Relaxed structures: Fm-3m BaO(100) on Fm-3m SrSe(100)

5 cells of BaO(100) on 4 of SrSe(100), with [031] along [011]; the film is strained by +1.4% and +1.4% in the plane and −0.6% along its normal. The learned potential PET-MAD placed the film on the substrate, for up to three pairs of terminations. DFT then relaxed up to 6 Å on each side of the interface, with the rest of the substrate held and the rest of the film rigid, and the same atoms of each slab alone.

The interface (35 Ba, 35 O, 24 Se and 24 Sr atoms), relaxed in r2SCAN+rVV10:
118
Lattice="8.8405 0 0 0 8.8405 0 0 0 50.4" pbc="T T F"
Se 0.001 0.004 7.619
Se 4.421 0.004 7.619
Se 0.001 4.425 7.619
Se 4.421 4.425 7.619
Sr 2.212 2.214 7.7
Sr 6.632 2.214 7.7
Sr 2.212 6.634 7.7
Sr 6.632 6.634 7.7
Sr 0.005 0.005 10.738
Sr 4.425 0.005 10.738
Sr 0.005 4.425 10.738
Sr 4.425 4.425 10.738
Se 2.211 2.214 10.763
Se 6.631 2.214 10.763
Se 2.211 6.634 10.763
Se 6.631 6.634 10.763
Se 0 0 13.874
Se 4.42 0 13.874
Sr 2.21 2.21 13.874
Sr 6.63 2.21 13.874
Se 0 4.42 13.874
Se 4.42 4.42 13.874
Sr 2.21 6.63 13.874
Sr 6.63 6.63 13.874
Sr 0 0 17
Sr 4.42 0 17
Se 2.21 2.21 17
Se 6.63 2.21 17
Sr 0 4.42 17
Sr 4.42 4.42 17
Se 2.21 6.63 17
Se 6.63 6.63 17
Sr 2.204 2.176 20.06
Sr 6.634 2.167 20.139
Se 4.427 4.423 20.072
Se 8.828 4.424 20.073
Sr 2.212 6.662 20.133
Se 4.42 0.005 20.168
Sr 6.629 6.673 20.169
Se 0.005 8.829 20.166
Sr 4.348 4.437 23.043
Se 2.181 2.264 23.09
Sr 8.796 4.34 23.052
Se 6.644 2.243 23.302
Se 2.228 6.551 23.285
Se 6.63 6.593 23.386
Sr 4.426 0.209 23.468
Sr 0.175 8.746 23.478
O 4.403 0.703 25.961
O 0.57 8.533 25.984
Ba 1.96 2.125 26.306
Ba 7.001 0.302 26.423
Ba 5.725 3.908 26.385
Ba 0.09 5.84 26.396
Ba 3.749 7.096 26.389
O 8.347 3.356 26.568
O 3.211 4.51 26.557
O 6.329 6.462 26.769
O 7.205 0.351 29.082
Ba 4.559 1.186 29.091
O 2 2.023 29.139
Ba 8.18 2.984 29.092
O 5.548 3.729 29.077
Ba 2.831 4.685 29.082
O 0.231 5.75 29.067
O 3.618 7.403 29.069
Ba 1.044 8.316 29.088
Ba 6.362 6.489 29.216
Ba 7.252 0.318 31.849
O 4.6 1.202 31.849
Ba 1.948 2.086 31.849
O 8.136 2.97 31.849
Ba 5.484 3.854 31.849
O 2.832 4.738 31.849
Ba 0.18 5.622 31.849
O 6.368 6.506 31.849
Ba 3.716 7.39 31.849
O 1.064 8.274 31.849
O 7.252 0.318 34.59
Ba 4.6 1.202 34.59
O 1.948 2.086 34.59
Ba 8.136 2.97 34.59
O 5.484 3.854 34.59
Ba 2.832 4.738 34.59
O 0.18 5.622 34.59
Ba 6.368 6.506 34.59
O 3.716 7.39 34.59
Ba 1.064 8.274 34.59
Ba 7.252 0.318 37.33
O 4.6 1.202 37.33
Ba 1.948 2.086 37.33
O 8.136 2.97 37.33
Ba 5.484 3.854 37.33
O 2.832 4.738 37.33
Ba 0.18 5.622 37.33
O 6.368 6.506 37.33
Ba 3.716 7.39 37.33
O 1.064 8.274 37.33
O 7.238 0.318 40.143
Ba 4.602 1.205 40.086
O 1.933 2.086 40.143
Ba 8.139 2.973 40.086
O 5.47 3.854 40.143
Ba 2.834 4.741 40.086
O 0.165 5.622 40.143
Ba 6.37 6.509 40.086
O 3.702 7.39 40.143
Ba 1.066 8.277 40.086
O 4.593 1.187 42.66
O 8.13 2.955 42.66
O 2.825 4.724 42.66
O 6.362 6.492 42.66
O 1.057 8.26 42.66
Ba 7.25 0.314 42.785
Ba 1.946 2.082 42.785
Ba 5.482 3.85 42.785
Ba 0.178 5.618 42.785
Ba 3.714 7.386 42.785

The strained slab of Fm-3m BaO(100) alone (35 Ba and 35 O atoms), relaxed in r2SCAN+rVV10:
70
Lattice="8.8405 0 0 0 8.8405 0 0 0 30.24" pbc="T T F"
Ba 7.242 0.294 6.934
Ba 1.938 2.061 6.934
Ba 5.475 3.829 6.933
Ba 0.172 5.597 6.934
Ba 3.707 7.365 6.934
O 4.608 1.213 7.06
O 8.142 2.979 7.059
O 2.836 4.75 7.059
O 6.373 6.516 7.06
O 1.071 8.286 7.06
O 7.252 0.311 9.557
Ba 4.596 1.193 9.631
O 1.946 2.08 9.557
Ba 8.133 2.962 9.631
O 5.483 3.847 9.556
Ba 2.829 4.73 9.631
O 0.179 5.615 9.556
Ba 6.364 6.498 9.63
O 3.715 7.384 9.557
Ba 1.059 8.266 9.631
Ba 7.258 0.322 12.384
O 4.606 1.206 12.384
Ba 1.954 2.09 12.384
O 8.142 2.974 12.384
Ba 5.49 3.858 12.384
O 2.838 4.742 12.384
Ba 0.185 5.626 12.384
O 6.374 6.51 12.384
Ba 3.722 7.394 12.384
O 1.07 8.278 12.384
O 7.258 0.322 15.125
Ba 4.606 1.206 15.125
O 1.954 2.09 15.125
Ba 8.142 2.974 15.125
O 5.49 3.858 15.125
Ba 2.838 4.742 15.125
O 0.185 5.626 15.125
Ba 6.374 6.51 15.125
O 3.722 7.394 15.125
Ba 1.07 8.278 15.125
Ba 7.258 0.322 17.866
O 4.606 1.206 17.866
Ba 1.954 2.09 17.866
O 8.142 2.974 17.866
Ba 5.49 3.858 17.866
O 2.838 4.742 17.866
Ba 0.185 5.626 17.866
O 6.374 6.51 17.866
Ba 3.722 7.394 17.866
O 1.07 8.278 17.866
Ba 4.608 1.209 20.622
Ba 8.144 2.977 20.622
Ba 2.84 4.745 20.622
Ba 6.376 6.513 20.622
Ba 1.072 8.281 20.622
O 7.244 0.322 20.679
O 1.939 2.09 20.679
O 5.476 3.858 20.679
O 0.171 5.626 20.679
O 3.707 7.394 20.679
O 4.599 1.191 23.195
O 8.136 2.959 23.195
O 2.831 4.728 23.195
O 6.367 6.496 23.195
O 1.063 8.264 23.195
Ba 7.256 0.318 23.32
Ba 1.951 2.086 23.32
Ba 5.488 3.854 23.32
Ba 0.183 5.622 23.32
Ba 3.72 7.39 23.32
